Relaxed structures from a DFT study of gaseous ScCl3; name: scandium trichloride

They can include metastable forms and fragments. An ion may have rearranged or come apart. Learned potentials proposed many of the starting structures.

The cation of ScCl3 (3 Cl and 1 Sc atoms, charge +1, doublet), relaxed in ωB97X-D3(BJ):
4
pbc="F F F"
Sc -0.056 -0.767 -0.026
Cl -1.58 -0.695 -1.593
Cl -0.126 0.767 1.733
Cl 1.762 0.696 -0.113

The anion of ScCl3 (3 Cl and 1 Sc atoms, charge -1, doublet), relaxed in ωB97X-D3(BJ):
4
pbc="F F F"
Sc 0 0.003 0.001
Cl -1.567 -0.906 -1.567
Cl -0.703 0.52 2.232
Cl 2.269 0.384 -0.665
